La3Ni2Au2 (C2/m)

The starting structure is a guess, made by putting other elements into another crystal's structure, and relaxing or resizing it with learned potentials.

PBEsol: plane-wave DFT (our DFT code), gave the structure
HSE06: hybrid DFT (our DFT code), relaxed for itself
PET-OMat-S: machine-learned potential, relaxed for itself
r2SCAN: meta-GGA DFT (our DFT code), relaxed for itself

Computing times, on virtual CPUs of a shared Intel Xeon server
Method | k-points | One run
PBEsol (our DFT code) | 10×10×5 | 80 s on 2 CPUs
r2SCAN (our DFT code) | 10×10×5 | 2.8 min on 1 CPU
r2SCAN-L (VASP) | 10×10×5 | not given
OFR2 (VASP) | 10×10×5 | not given
HSE06 (our DFT code) | 8×8×4 | 3.5 min on 8 CPUs
PET-OMat-S | n/a | under 1 s on 1 CPU
One run is the wall time to compute the 7-atom cell from scratch, at fixed geometry with those k-points, plus any analysis of its bands, orbitals and charges, which differs between methods.

The properties listed below are for a state with no moment on Ni. HSE06 tends to make a metal's bands too wide and its moments too large, so a GGA is often nearer to measurement. The density of states is a broadened average over interpolated bands, and can be 20% or more from the value at the Fermi level itself.

The crystal is monoclinic (C2/m). Its primitive cell in POSCAR format:
La3Ni2Au2
1.0
5.5301 -1.9615 -0.011
5.5301 1.9615 -0.011
-2.8833 0 7.4253
Ni La Au
2 3 2
Direct
0.3067 0.3067 0.0674
0.6933 0.6933 0.9326
0 0 0
0.1815 0.1815 0.6655
0.8185 0.8185 0.3345
0.4607 0.4607 0.667
0.5393 0.5393 0.333

Property | PBEsol | HSE06 | PET-OMat-S | r2SCAN
Formation energy (eV/atom) | −0.585 | −0.612 | −0.636 | n/a
Volume per atom (Å³) | 22.99 | 24.07 | 24.15 | 23.96
Bulk modulus (GPa) | n/a | n/a | 66 | n/a
Density of states within 0.4 eV of E_F (states/eV per atom) | 0.75 | 0.57 | n/a | 0.72

It has no band gap in PBEsol. It has none in HSE06 either.

At 0 K, PBEsol finds no imaginary vibration at the zone centre.